Relaxed structures from a DFT study of the gas-phase abstraction Ru(C2H5)Cp(CO)2 + NH2 → Ru(C2H4)Cp(CO)2 + NH3

They can include metastable forms and fragments. Learned potentials proposed many of the starting structures.

The reactants' complex (9 C, 12 H, 1 N, 2 O and 1 Ru atoms, doublet), relaxed in ωB97X-D3(BJ):
25
pbc="F F F"
Ru -0.49 0.914 -0.58
C 1.478 0.11 -0.424
H 1.407 -0.933 -0.778
H 2.181 0.615 -1.106
C 2.05 0.145 0.993
H 2.177 1.178 1.357
H 1.401 -0.373 1.717
H 3.048 -0.332 1.041
C -2.673 0.362 -0.713
H -3.323 0.693 -1.522
C -1.885 -0.845 -0.697
H -1.85 -1.6 -1.482
C -1.212 -0.911 0.553
H -0.527 -1.704 0.855
C -1.533 0.259 1.297
H -1.188 0.495 2.303
C -2.457 1.039 0.512
H -2.911 1.983 0.81
C -0.115 1.208 -2.382
O 0.105 1.367 -3.496
C 0.248 2.556 -0.104
O 0.696 3.565 0.209
N 1.391 -3.224 0.68
H 1.769 -3.885 -0.01
H 2.214 -2.681 0.969
